Relaxed structures from a DFT study of the gas-phase oxidative addition Ru(PhEt) + NH3 → RuH(PhEt)(NH2); PhEt: ethylbenzene

They can include metastable forms and fragments. Learned potentials proposed many of the starting structures.

A free molecule (8 C, 13 H, 1 N and 1 Ru atoms, singlet), relaxed in ωB97X-D3(BJ):
23
pbc="F F F"
Ru -0.839 0.847 0.427
C 2.458 -0.793 0.646
H 3.224 -1.38 1.175
H 2.93 -0.385 -0.262
H 2.158 0.054 1.283
C 1.247 -1.666 0.321
H 1.54 -2.483 -0.362
H 0.884 -2.146 1.243
C 0.083 -0.926 -0.303
C -1.255 -1.262 0.073
H -1.418 -2.014 0.846
C -2.345 -0.512 -0.421
H -3.346 -0.679 -0.025
C -2.103 0.581 -1.292
H -2.927 1.231 -1.591
C -0.784 0.807 -1.812
H -0.609 1.637 -2.499
C 0.293 0.047 -1.344
H 1.306 0.286 -1.67
H -1.579 0.912 1.863
N 0.16 2.318 1.09
H 0.007 2.729 1.999
H 0.916 2.795 0.615

The reactants' complex (8 C, 13 H, 1 N and 1 Ru atoms, triplet), relaxed in ωB97X-D3(BJ):
23
pbc="F F F"
Ru -0.282 1.021 0.947
C -1.117 -1.856 -1.283
H -0.817 -2.432 -0.392
H -1.951 -1.194 -0.998
H -1.488 -2.572 -2.034
C 0.048 -1.027 -1.827
H 0.843 -1.704 -2.187
H -0.292 -0.459 -2.708
C 0.642 -0.062 -0.821
C 1.254 -0.545 0.371
H 1.285 -1.622 0.563
C 1.807 0.349 1.328
H 2.267 -0.041 2.239
C 1.77 1.754 1.091
H 2.192 2.446 1.822
C 1.17 2.252 -0.1
H 1.13 3.328 -0.284
C 0.603 1.346 -1.047
H 0.142 1.731 -1.96
N -2.083 -0.045 1.724
H -2.054 -1.024 1.463
H -2.127 0.007 2.736
H -2.943 0.349 1.359
